Relaxed structures from a DFT study of an O vacancy holding one H in amorphous In-Ga-Sn-Zn oxide (In:Ga:Sn:Zn = 2:1:1:2)

They can include metastable forms and reference structures, such as a clean host or a free molecule. Learned potentials proposed many of the starting structures, and made any amorphous part.

A periodic cell (Ga10HIn20O84Sn10Zn20, charge +1), relaxed in r2SCAN:
145
Lattice="12.0688 0 0 0 12.0688 0 0 0 12.0688" pbc="T T T"
O 3.571 8.961 0.031
O 4.699 1.771 0.258
In 0.977 11.858 0.302
O 5.642 4.284 0.397
O 9.566 1.932 0.818
Ga 0.627 8.024 0.84
O 0.499 1.857 0.861
O 7.486 8.915 0.868
O 5.588 11.431 0.914
O 10.854 11.676 0.894
O 0.971 9.831 1.039
O 2.801 4.102 1.072
O 8.954 4.564 1.197
Zn 5.916 7.735 1.308
O 4.058 6.438 1.424
O 2.933 11.672 1.452
O 9.879 9.001 1.822
O 11.945 6.73 1.923
Sn 3.029 9.582 1.883
Zn 1.734 2.844 1.957
Ga 5.15 5.018 2.044
In 10.854 4.983 2.029
In 5.545 1.567 2.092
Sn 10.933 1.232 2.164
O 6.723 6.085 2.209
In 2.1 5.866 2.364
Zn 11.474 10.42 2.373
Zn 8.617 3.216 2.522
O 1.998 7.959 2.465
O 4.924 8.985 2.607
Ga 8.216 9.341 2.551
O 0.451 0.07 2.784
O 0.734 4.277 2.92
O 7.545 10.982 2.942
O 7.363 1.848 2.99
Zn 5.598 10.785 2.966
O 10.63 3.016 3.126
O 5.146 3.426 3.063
Zn 10.823 7.833 3.114
H 2.679 2.212 3.278
In 2.34 0.156 3.619
O 4.649 0.352 3.586
O 9.86 6.258 3.6
O 9.903 0.355 3.747
O 3.461 5.147 3.847
O 2.622 10.186 3.788
Ga 8.092 0.402 3.877
O 7.606 8.283 3.913
Sn 7.81 6.242 3.971
O 11.642 9.337 4.016
O 8.114 4.191 4.234
Ga 3.6 3.357 4.319
Ga 0.03 3.522 4.489
In 1.547 8.579 4.612
Zn 6.485 3.158 4.691
O 0.967 6.55 4.705
In 5.333 8.331 4.697
O 5.97 6.343 4.868
O 0.328 1.799 5.033
O 5.518 10.364 5.248
Zn 11.209 6.313 5.333
O 7.074 0.479 5.41
O 3.447 7.755 5.434
Ga 5.11 0.387 5.452
Zn 10.665 1.023 5.491
O 4.782 2.425 5.466
O 2.013 3.617 5.531
O 2.709 0.397 5.676
O 10.986 4.439 5.662
In 2.639 5.749 5.718
Zn 10.806 9.919 5.71
O 8.46 6.165 6.016
Zn 7.292 10.565 5.977
Sn 8.996 4.101 6.196
O 9.249 2.098 6.264
O 8.963 9.776 6.327
O 10.998 7.9 6.42
O 11.454 11.588 6.415
O 6.871 3.893 6.588
Sn 1.586 1.844 6.68
Zn 8.959 7.869 6.748
O 1.54 9.199 6.745
In 6.162 5.882 6.925
Zn 2.408 10.943 6.903
O 4.136 5.017 7.21
O 4.909 0.546 7.309
O 5.595 7.881 7.389
Zn 8.264 1.033 7.585
In 3.506 8.074 7.554
In 5.124 2.757 7.659
O 1.837 6.602 7.683
O 11.957 1.963 7.856
O 7.313 11.242 7.913
O 2.894 2.624 8.046
Sn 0.22 8.116 7.981
O 1.64 0.141 8.17
O 9.469 4.448 8.171
O 3.759 10.176 8.222
Sn 11.653 11.989 8.38
O 11.127 9.86 8.53
O 7.064 2.155 8.58
Zn 11.019 3.439 8.641
O 8.292 8.182 8.598
Sn 5.471 11.207 8.64
In 2.558 4.726 8.666
In 8.971 10.139 8.708
O 9.674 0.148 8.858
O 7.05 5.822 8.875
Zn 7.72 3.995 9.006
O 11.065 6.879 9.048
Zn 9.093 6.514 9.325
Zn 2.874 1.08 9.486
O 0.602 4.452 9.509
In 6.28 7.749 9.491
O 3.905 7.817 9.656
O 1.14 8.76 9.693
O 5.005 3.162 9.829
O 6.064 9.828 10.036
O 4.902 0.343 10.136
In 2.921 9.656 10.182
O 10.616 2.462 10.461
O 3.342 5.21 10.528
Zn 11.573 9.677 10.489
O 11.838 11.697 10.482
In 6.521 1.939 10.621
In 12.036 6.199 10.716
O 2.404 2.363 10.876
O 7.935 3.659 10.934
O 9.128 9.982 10.944
O 2.607 11.579 10.941
In 0.487 3.038 11.13
O 7.771 0.42 11.222
In 9.865 0.423 11.153
O 8.723 6.77 11.282
Sn 3.956 3.567 11.533
Sn 3.731 6.924 11.509
O 5.798 7.028 11.474
O 11.229 8.137 11.656
In 7.084 10.6 11.715
Ga 9.58 3.479 11.786
O 1.647 6.835 11.881
O 11.316 4.59 11.98
Zn 7.32 5.435 11.991
Ga 9.319 8.378 12.016
Ga 4.138 12.06 11.973

A periodic cell (Ga10HIn20O84Sn10Zn20, charge +1), relaxed in HSE06:
145
Lattice="12.0688 0 0 0 12.0688 0 0 0 12.0688" pbc="T T T"
O 3.539 8.939 0.04
O 4.703 1.747 0.283
In 0.983 11.847 0.307
O 5.652 4.26 0.411
O 9.596 1.909 0.794
Ga 0.634 8.01 0.83
O 7.493 8.918 0.846
O 5.58 11.34 0.821
O 0.515 1.85 0.853
O 10.886 11.677 0.895
O 0.973 9.818 1.049
O 2.85 4.087 1.098
O 8.967 4.545 1.187
Zn 5.924 7.742 1.295
O 4.05 6.432 1.422
O 2.94 11.646 1.461
O 9.879 9.003 1.808
O 11.95 6.723 1.918
Sn 3.012 9.566 1.884
Zn 1.736 2.851 1.957
Ga 5.159 5.037 2.027
In 10.856 4.992 2.012
Sn 10.949 1.235 2.148
In 5.489 1.675 2.138
O 6.721 6.096 2.226
In 2.115 5.86 2.393
Zn 11.5 10.428 2.389
Zn 8.625 3.231 2.549
O 1.998 7.942 2.467
Ga 8.217 9.338 2.526
O 4.913 8.998 2.605
O 0.464 0.092 2.792
Zn 5.606 10.818 2.79
O 7.35 1.853 2.935
O 0.738 4.284 2.923
O 7.545 10.976 2.909
O 10.641 3.026 3.088
O 5.139 3.493 3.108
Zn 10.821 7.836 3.092
H 2.7 2.204 3.3
In 2.351 0.138 3.622
O 4.675 0.341 3.565
O 9.848 6.264 3.58
O 9.891 0.394 3.716
Ga 8.079 0.409 3.814
O 2.603 10.171 3.779
O 3.428 5.158 3.899
O 7.612 8.294 3.89
Sn 7.809 6.265 3.984
O 11.641 9.329 4.024
O 8.1 4.209 4.243
Ga 3.58 3.374 4.376
Ga 0.008 3.53 4.478
In 1.543 8.578 4.624
Zn 6.466 3.21 4.725
O 0.958 6.565 4.73
In 5.308 8.37 4.676
O 5.989 6.406 4.899
O 0.303 1.828 5.046
Zn 11.192 6.319 5.336
O 5.507 10.356 5.326
Ga 5.169 0.331 5.428
O 7.102 0.454 5.368
Zn 10.645 1.034 5.483
O 4.789 2.413 5.467
O 3.447 7.77 5.455
O 2.008 3.616 5.562
O 10.963 4.444 5.641
O 2.651 0.4 5.672
In 2.614 5.768 5.748
Zn 10.815 9.912 5.732
O 8.485 6.168 6.002
Zn 7.309 10.569 5.982
Sn 8.987 4.116 6.2
O 9.234 2.121 6.269
O 8.967 9.766 6.343
O 11.007 7.898 6.444
O 11.421 11.602 6.427
O 6.863 3.923 6.602
Sn 1.57 1.845 6.678
O 1.529 9.199 6.749
Zn 8.967 7.862 6.768
In 6.129 5.888 6.94
Zn 2.403 10.948 6.918
O 4.116 5.015 7.214
O 4.919 0.521 7.279
O 5.569 7.858 7.444
Zn 8.281 1.044 7.606
In 3.499 8.081 7.571
In 5.11 2.718 7.659
O 1.84 6.609 7.701
O 11.963 1.958 7.859
O 7.314 11.252 7.925
O 2.894 2.615 8.04
Sn 0.225 8.121 7.99
O 1.624 0.142 8.179
O 9.467 4.44 8.162
O 3.752 10.174 8.242
Sn 11.65 11.99 8.381
O 11.125 9.866 8.524
O 7.046 2.16 8.566
Zn 11.022 3.438 8.639
O 8.292 8.19 8.61
Sn 5.467 11.196 8.625
In 2.571 4.718 8.681
In 8.976 10.141 8.693
O 9.682 0.144 8.865
O 7.048 5.831 8.873
Zn 7.713 4.004 9
O 11.083 6.88 9.06
Zn 9.096 6.536 9.345
Zn 2.863 1.081 9.492
O 0.621 4.449 9.517
In 6.272 7.74 9.498
O 3.877 7.817 9.674
O 1.136 8.785 9.684
O 5.009 3.128 9.846
O 6.072 9.817 10.004
O 4.904 0.33 10.118
In 2.913 9.65 10.195
O 10.633 2.463 10.457
O 3.366 5.194 10.538
Zn 11.561 9.677 10.483
O 11.837 11.702 10.48
In 6.537 1.915 10.6
In 12.042 6.186 10.714
O 2.407 2.377 10.881
O 7.943 3.635 10.925
O 9.14 9.968 10.93
O 2.61 11.571 10.956
In 0.489 3.032 11.127
O 7.789 0.408 11.204
In 9.881 0.423 11.154
O 8.73 6.767 11.296
Sn 3.97 3.551 11.54
Sn 3.721 6.917 11.51
O 5.779 7.023 11.471
O 11.237 8.128 11.655
In 7.104 10.581 11.66
Ga 9.586 3.459 11.783
O 1.643 6.827 11.861
O 11.326 4.583 11.974
Zn 7.342 5.412 11.991
Ga 9.331 8.376 12.016
Ga 4.145 12.046 11.966

A periodic cell (Ga10HIn20O84Sn10Zn20, charge -1), relaxed in r2SCAN:
145
Lattice="12.0688 0 0 0 12.0688 0 0 0 12.0688" pbc="T T T"
Zn 7.319 5.513 0
O 3.525 8.95 0.051
In 0.955 11.828 0.323
O 5.466 4.302 0.519
O 3.906 1.878 0.679
O 2.348 4.189 0.742
O 5.55 11.41 0.695
O 9.628 1.981 0.841
O 7.478 8.958 0.849
O 0.594 1.832 0.886
Ga 0.598 8.052 0.863
O 10.884 11.717 0.945
O 0.932 9.833 1.116
O 8.933 4.59 1.308
Zn 5.888 7.826 1.284
In 6.016 2.219 1.428
O 3.983 6.461 1.402
O 2.924 11.557 1.508
Zn 2.219 2.557 1.731
O 9.843 9.059 1.848
O 11.869 6.806 1.948
Sn 3.019 9.534 1.93
In 10.845 5.026 2.112
Sn 11.01 1.282 2.207
Ga 5.08 5.161 2.217
In 2.011 5.817 2.237
O 6.694 6.171 2.211
O 1.982 7.917 2.497
Ga 8.164 9.408 2.543
Zn 11.479 10.48 2.455
O 4.966 9.106 2.598
Zn 5.537 11.095 2.621
Zn 8.688 3.24 2.661
O 0.491 0.097 2.869
O 0.679 4.337 2.913
O 7.489 11.057 2.853
O 7.366 1.939 3.119
O 5.236 3.476 3.051
Zn 10.768 7.9 3.148
O 10.628 3.022 3.19
H 2.678 2.253 3.307
In 2.432 0.11 3.639
O 4.596 0.308 3.679
O 9.9 0.35 3.74
O 3.489 5.134 3.702
O 9.831 6.326 3.662
O 2.612 10.127 3.846
Ga 8.071 0.417 3.853
O 7.597 8.365 3.933
Sn 7.785 6.313 4.008
O 11.624 9.364 4.065
Ga 3.678 3.325 4.253
O 8.1 4.279 4.297
Ga 0.107 3.598 4.5
In 1.522 8.56 4.644
Zn 6.517 3.066 4.673
In 5.322 8.482 4.685
O 0.97 6.547 4.772
O 5.934 6.448 4.858
O 0.299 1.872 5.064
O 7.097 0.433 5.416
Zn 11.209 6.341 5.377
O 3.462 7.771 5.431
Ga 5.138 0.32 5.455
Zn 10.645 1.071 5.482
O 4.795 2.453 5.479
O 2.039 3.665 5.463
In 2.711 5.759 5.649
O 5.454 10.357 5.589
O 2.647 0.416 5.71
O 10.982 4.473 5.667
Zn 10.808 9.966 5.759
O 8.411 6.223 6.068
Zn 7.292 10.595 6.08
Sn 8.996 4.138 6.226
O 9.217 2.13 6.261
O 10.996 7.934 6.443
O 8.97 9.812 6.384
O 11.466 11.644 6.41
O 6.857 3.916 6.626
Sn 1.586 1.891 6.663
Zn 8.964 7.904 6.807
O 1.549 9.224 6.768
In 6.155 5.916 6.916
Zn 2.416 10.97 6.92
O 4.112 5.107 7.191
O 4.926 0.603 7.322
O 5.58 7.885 7.43
In 3.5 8.103 7.558
Zn 8.297 1.093 7.653
In 5.15 2.773 7.68
O 1.814 6.651 7.7
O 11.978 2.015 7.868
O 2.915 2.693 7.974
Sn 0.229 8.146 8.002
O 7.321 11.328 7.996
O 1.648 0.164 8.197
O 9.486 4.453 8.19
O 3.746 10.227 8.264
Sn 11.681 12.037 8.378
O 11.139 9.904 8.512
In 2.504 4.752 8.642
O 8.274 8.249 8.637
O 7.105 2.205 8.67
Zn 11.05 3.467 8.733
In 8.982 10.206 8.738
Sn 5.452 11.288 8.684
O 9.725 0.21 8.836
O 7.063 5.876 8.883
Zn 7.724 4.054 9.036
O 11.013 6.955 9.06
Zn 9.049 6.571 9.372
Zn 2.877 1.094 9.469
In 6.251 7.788 9.494
O 0.569 4.551 9.562
O 3.893 7.88 9.671
O 1.124 8.803 9.728
O 5.047 3.185 9.873
O 6.039 9.861 10.026
O 4.824 0.445 10.173
In 2.913 9.714 10.212
O 3.4 5.28 10.445
O 10.687 2.548 10.539
Zn 11.516 9.707 10.488
O 11.829 11.708 10.492
O 2.343 2.516 10.625
In 6.63 1.99 10.738
In 11.985 6.274 10.726
O 9.187 9.948 10.938
O 7.913 0.347 11.026
O 7.991 3.849 10.977
O 2.561 11.627 10.986
In 9.955 0.531 11.176
In 0.562 3.23 11.318
O 8.734 6.799 11.338
Sn 3.868 3.597 11.464
Sn 3.701 6.954 11.497
O 5.789 7.038 11.49
In 7.133 10.627 11.648
O 11.221 8.169 11.675
Ga 9.602 3.568 11.848
O 1.611 6.862 11.894
O 11.25 4.705 12.036
Ga 4.05 0.119 12.053
Ga 9.324 8.404 12.055

A periodic cell (Ga10HIn20O84Sn10Zn20, charge -1), relaxed in HSE06:
145
Lattice="12.0688 0 0 0 12.0688 0 0 0 12.0688" pbc="T T T"
O 3.501 8.938 0.055
In 0.957 11.815 0.321
O 5.463 4.314 0.5
O 3.921 1.871 0.654
O 2.371 4.179 0.749
O 5.544 11.385 0.67
O 9.658 1.967 0.827
O 7.462 8.972 0.836
O 0.611 1.817 0.872
Ga 0.599 8.048 0.858
O 10.911 11.718 0.95
O 0.936 9.827 1.127
O 8.956 4.576 1.314
Zn 5.888 7.82 1.283
In 6.04 2.246 1.394
O 3.983 6.452 1.388
O 2.929 11.544 1.516
Zn 2.266 2.514 1.689
O 9.822 9.068 1.838
O 11.847 6.829 1.94
Sn 3.003 9.521 1.929
In 10.848 5.049 2.101
Sn 11.028 1.284 2.195
Ga 5.08 5.152 2.201
In 2.03 5.805 2.225
O 6.679 6.168 2.24
O 1.983 7.897 2.492
Ga 8.145 9.41 2.526
Zn 11.508 10.494 2.481
O 4.942 9.102 2.6
Zn 5.527 11.092 2.596
Zn 8.716 3.256 2.698
O 7.481 11.06 2.836
O 0.501 0.119 2.883
O 0.659 4.401 2.93
O 5.218 3.465 3.023
O 7.371 1.954 3.095
Zn 10.742 7.913 3.133
O 10.657 3.022 3.161
H 2.668 2.245 3.306
In 2.433 0.089 3.657
O 4.58 0.272 3.702
O 9.898 0.378 3.717
O 3.494 5.132 3.702
O 9.812 6.335 3.659
Ga 8.071 0.425 3.812
O 2.581 10.11 3.832
O 7.586 8.363 3.91
Sn 7.779 6.322 4.024
O 11.619 9.355 4.076
Ga 3.674 3.322 4.256
O 8.08 4.288 4.315
Ga 0.095 3.611 4.49
Zn 6.506 3.07 4.653
In 5.307 8.479 4.672
In 1.517 8.552 4.653
O 0.973 6.559 4.817
O 5.949 6.476 4.893
O 0.284 1.903 5.083
Ga 5.178 0.279 5.447
O 7.11 0.41 5.378
Zn 11.203 6.34 5.384
O 3.461 7.777 5.442
Zn 10.637 1.083 5.476
O 4.806 2.465 5.475
O 2.049 3.665 5.455
O 10.954 4.473 5.647
In 2.716 5.762 5.638
O 5.476 10.33 5.59
O 2.592 0.417 5.718
Zn 10.821 9.957 5.787
O 8.419 6.218 6.07
Zn 7.313 10.596 6.08
Sn 8.983 4.142 6.23
O 9.197 2.14 6.258
O 8.977 9.798 6.396
O 11.442 11.656 6.424
O 11.005 7.925 6.47
Sn 1.578 1.904 6.659
O 6.845 3.93 6.656
Zn 8.974 7.894 6.828
O 1.539 9.221 6.771
In 6.143 5.915 6.937
Zn 2.4 10.971 6.944
O 4.082 5.149 7.188
O 4.939 0.582 7.297
O 5.559 7.863 7.47
In 3.491 8.089 7.569
Zn 8.315 1.104 7.68
In 5.157 2.74 7.677
O 1.806 6.67 7.732
O 11.989 2.009 7.87
O 2.914 2.703 7.959
Sn 0.236 8.145 8.014
O 7.318 11.326 7.998
O 1.636 0.162 8.218
O 9.488 4.428 8.177
O 3.75 10.22 8.272
Sn 11.68 12.039 8.38
O 11.136 9.909 8.507
In 2.51 4.763 8.643
O 8.27 8.262 8.648
O 7.097 2.201 8.68
Zn 11.061 3.466 8.736
In 8.985 10.21 8.733
Sn 5.451 11.278 8.675
O 9.733 0.205 8.84
O 7.07 5.889 8.894
Zn 7.727 4.059 9.031
O 11.024 6.96 9.081
Zn 9.047 6.608 9.409
Zn 2.872 1.099 9.473
In 6.244 7.792 9.498
O 0.585 4.553 9.568
O 3.875 7.886 9.685
O 1.121 8.83 9.721
O 5.041 3.168 9.863
O 6.05 9.864 10.012
O 4.812 0.426 10.148
In 2.909 9.712 10.215
O 3.405 5.28 10.446
O 10.703 2.55 10.543
Zn 11.505 9.708 10.479
O 11.822 11.713 10.493
O 2.345 2.527 10.628
In 6.638 1.984 10.742
In 11.992 6.266 10.73
O 9.185 9.94 10.93
O 7.932 0.341 11.028
O 8.012 3.851 10.973
O 2.562 11.612 11.002
In 9.966 0.535 11.182
In 0.565 3.224 11.317
O 8.736 6.81 11.365
Sn 3.876 3.597 11.451
Sn 3.697 6.953 11.494
O 5.776 7.044 11.481
In 7.136 10.629 11.629
O 11.226 8.171 11.672
Ga 9.612 3.561 11.856
O 1.608 6.858 11.886
Ga 4.054 0.11 12.047
O 11.264 4.701 12.032
Zn 7.317 5.508 12.036
Ga 9.332 8.416 12.063

A periodic cell (Ga10In20O85Sn10Zn20), relaxed in r2SCAN:
145
Lattice="12.0688 0 0 0 12.0688 0 0 0 12.0688" pbc="T T T"
O 3.545 8.891 0.019
Zn 7.42 5.587 0.079
O 4.727 1.623 0.239
In 0.983 11.925 0.27
O 2.16 4.18 0.671
O 5.472 11.025 0.655
O 9.531 1.985 0.835
Ga 0.611 8.088 0.813
O 7.513 8.854 0.835
O 0.409 1.868 0.879
O 5.132 3.982 0.937
O 10.821 11.703 0.9
O 0.949 9.889 1.006
O 8.875 4.614 1.264
Zn 5.863 7.792 1.286
O 3.95 6.434 1.411
O 2.932 11.656 1.409
O 9.884 9.008 1.804
O 11.902 6.771 1.879
Sn 3.031 9.595 1.859
Zn 1.608 2.916 2.011
In 10.783 5.029 2.048
Sn 10.894 1.252 2.173
In 5.18 2.042 2.224
In 1.957 5.893 2.225
O 6.675 6.111 2.179
Ga 5.007 5.184 2.4
O 1.944 8.005 2.436
Zn 11.506 10.468 2.364
Zn 8.509 3.219 2.547
Ga 8.21 9.311 2.527
O 4.929 9.012 2.62
Zn 5.591 10.906 2.609
O 0.421 0.121 2.836
O 7.216 1.845 2.766
O 7.517 10.95 2.865
O 0.622 4.355 2.985
O 3.009 2.231 3.075
O 10.551 3.047 3.138
Zn 10.819 7.869 3.119
O 4.754 0.31 3.537
O 5.347 3.695 3.538
In 2.396 0.229 3.558
O 9.831 6.299 3.616
O 9.788 0.444 3.735
Ga 7.958 0.453 3.693
O 3.365 5.165 3.683
O 2.621 10.235 3.753
O 7.613 8.282 3.916
Sn 7.773 6.224 3.979
O 11.618 9.385 4.007
O 8.132 4.179 4.317
Ga 3.623 3.375 4.45
Ga 11.936 3.553 4.489
In 1.538 8.651 4.584
O 0.917 6.633 4.692
In 5.359 8.456 4.726
O 5.909 6.397 4.812
Zn 6.578 2.982 4.915
O 0.253 1.886 5.088
O 7.053 0.607 5.306
Zn 11.182 6.365 5.341
Ga 5.09 0.34 5.421
O 3.439 7.813 5.392
Zn 10.572 1.062 5.48
O 5.511 10.41 5.489
O 4.751 2.349 5.609
O 2.06 3.671 5.577
In 2.597 5.815 5.624
O 2.655 0.417 5.66
O 10.939 4.507 5.728
Zn 10.803 9.965 5.709
O 8.382 6.193 6.042
Zn 7.346 10.736 5.98
Sn 8.969 4.156 6.296
O 8.951 9.826 6.318
O 9.241 2.158 6.388
O 10.945 7.949 6.41
O 11.374 11.655 6.423
Sn 1.584 1.887 6.676
O 6.855 3.889 6.699
Zn 8.904 7.917 6.714
O 1.482 9.248 6.697
In 6.104 5.878 6.88
Zn 2.411 10.955 6.877
O 4.045 5.194 7.151
O 4.896 0.479 7.306
O 5.599 7.888 7.352
In 3.51 8.032 7.528
Zn 8.323 1.102 7.749
O 1.78 6.658 7.655
In 5.118 2.621 7.762
O 11.977 2.013 7.9
Sn 0.205 8.152 7.948
O 7.351 11.319 7.942
O 1.63 0.149 8.142
O 2.903 2.653 8.075
O 3.724 10.119 8.206
O 9.429 4.491 8.289
Sn 11.654 12.042 8.382
O 11.127 9.906 8.515
In 2.533 4.777 8.625
O 8.296 8.174 8.581
Sn 5.468 11.129 8.58
O 7.05 2.162 8.707
Zn 11.017 3.462 8.731
In 8.979 10.141 8.688
O 6.984 5.818 8.847
O 9.69 0.181 8.917
O 11.059 6.907 9.009
Zn 7.625 4.023 9.129
Zn 9.102 6.492 9.27
Zn 2.849 1.012 9.478
In 6.269 7.694 9.476
O 0.61 4.497 9.557
O 3.928 7.76 9.65
O 1.122 8.768 9.667
O 4.979 3.134 9.944
O 6.103 9.756 9.944
O 4.884 0.278 10.066
In 2.921 9.598 10.171
O 10.607 2.54 10.518
O 3.383 5.166 10.494
Zn 11.587 9.731 10.471
O 11.838 11.734 10.484
In 6.455 1.879 10.748
In 11.989 6.257 10.705
O 2.332 2.215 10.898
O 9.138 9.958 10.907
O 2.586 11.512 10.905
O 7.799 3.731 11.08
O 7.783 0.394 11.243
In 9.878 0.503 11.175
In 0.538 3.209 11.286
O 8.777 6.78 11.25
Sn 3.712 6.868 11.502
O 5.811 6.908 11.512
Sn 3.79 3.481 11.576
O 11.233 8.186 11.625
In 7.135 10.531 11.615
Ga 9.521 3.53 11.812
O 1.613 6.88 11.846
Ga 4.135 11.972 11.914
O 11.183 4.692 11.986
Ga 9.342 8.386 12.003

A periodic cell (Ga10HIn20O84Sn10Zn20, charge +1), relaxed in r2SCAN:
145
Lattice="12.0688 0 0 0 12.0688 0 0 0 12.0688" pbc="T T T"
O 3.56 8.961 0.033
O 4.731 1.773 0.244
In 1.003 11.924 0.161
O 5.548 4.289 0.447
O 9.574 1.948 0.81
O 2.411 4.038 0.839
Ga 0.634 8.072 0.834
O 7.511 8.94 0.85
O 5.559 11.355 0.815
O 10.953 11.744 0.942
O 0.961 9.9 1.005
O 0.563 1.814 1.058
O 8.923 4.593 1.224
Zn 5.92 7.805 1.283
O 3.936 6.369 1.421
O 2.902 11.737 1.384
O 9.893 9.016 1.815
O 11.952 6.767 1.927
Sn 3.014 9.652 1.861
In 5.572 1.712 2.08
In 10.832 5.021 2.069
Ga 5.139 5.095 2.096
Sn 10.909 1.302 2.186
Zn 1.908 2.772 2.21
O 6.704 6.154 2.202
Zn 11.455 10.388 2.293
In 2.011 5.893 2.375
O 1.988 8.028 2.45
Ga 8.232 9.36 2.539
Zn 8.597 3.285 2.589
O 4.921 9.011 2.589
Zn 5.633 10.823 2.781
O 7.402 1.856 2.928
O 0.697 4.289 2.941
O 7.566 11.004 2.902
O 0.371 0.046 3.136
O 5.194 3.505 3.091
Zn 10.84 7.861 3.138
O 10.58 3.067 3.152
In 2.551 0.388 3.51
O 4.79 0.368 3.536
O 9.841 6.307 3.608
O 2.619 10.333 3.73
O 9.895 0.416 3.77
O 3.413 5.097 3.796
Ga 8.079 0.428 3.852
O 7.603 8.332 3.915
Sn 7.795 6.292 3.986
O 11.648 9.387 4.001
H 0.121 0.048 4.076
Ga 3.473 3.245 4.204
O 8.073 4.248 4.277
Ga 0.04 3.583 4.542
In 1.581 8.669 4.578
Zn 6.394 3.31 4.75
O 0.989 6.615 4.669
In 5.338 8.408 4.687
O 5.947 6.395 4.86
O 0.23 1.843 5.072
Zn 11.251 6.355 5.336
O 5.496 10.403 5.34
Ga 5.172 0.397 5.436
O 7.115 0.482 5.412
O 4.734 2.437 5.438
O 3.451 7.796 5.398
O 2.662 0.44 5.644
Zn 10.559 1.129 5.573
O 1.914 3.669 5.551
O 10.954 4.504 5.677
In 2.661 5.764 5.668
Zn 10.792 9.942 5.7
O 8.424 6.208 6.046
Zn 7.299 10.584 5.988
O 9.172 2.179 6.317
Sn 8.982 4.173 6.255
O 8.96 9.793 6.343
O 10.993 7.937 6.405
O 11.398 11.639 6.375
O 6.827 3.947 6.627
Sn 1.552 1.872 6.669
O 1.537 9.243 6.713
Zn 8.964 7.893 6.778
In 6.13 5.93 6.932
Zn 2.428 10.984 6.853
O 4.101 5.072 7.197
O 4.909 0.568 7.291
O 5.589 7.92 7.392
In 3.499 8.092 7.528
Zn 8.233 1.06 7.617
In 5.09 2.774 7.658
O 1.816 6.642 7.653
O 11.919 1.992 7.85
O 7.317 11.278 7.93
O 2.87 2.659 8.034
Sn 0.227 8.148 7.956
O 1.614 0.156 8.132
O 9.48 4.478 8.242
O 3.744 10.188 8.202
Sn 11.637 12.023 8.352
O 11.125 9.902 8.501
O 7.043 2.198 8.591
In 2.522 4.77 8.649
O 8.292 8.203 8.621
Sn 5.458 11.211 8.611
In 8.972 10.165 8.707
Zn 11.058 3.453 8.785
O 9.67 0.192 8.866
O 7.022 5.847 8.886
Zn 7.696 4.027 9.036
O 11.062 6.92 9.028
Zn 9.09 6.51 9.317
Zn 2.837 1.088 9.433
In 6.268 7.758 9.504
O 0.629 4.476 9.611
O 3.905 7.802 9.647
O 1.128 8.787 9.672
O 4.981 3.172 9.837
O 6.054 9.831 10.013
O 4.927 0.359 10.109
In 2.933 9.632 10.165
O 3.34 5.213 10.511
Zn 11.555 9.693 10.463
O 11.818 11.71 10.464
In 6.509 1.95 10.621
O 10.736 2.516 10.573
In 12.013 6.249 10.709
O 2.392 2.256 10.893
O 9.148 9.996 10.935
O 2.634 11.56 10.872
O 7.929 3.679 10.966
In 9.894 0.512 11.149
O 7.797 0.449 11.218
O 8.713 6.777 11.277
In 0.639 3.213 11.421
Sn 3.902 3.553 11.526
Sn 3.704 6.917 11.515
O 5.775 7.031 11.509
O 11.225 8.168 11.656
In 7.112 10.617 11.66
Ga 9.591 3.521 11.812
Ga 4.149 0.011 11.913
O 1.627 6.889 11.853
O 11.274 4.682 12.03
Zn 7.306 5.441 12.025
Ga 9.313 8.384 12
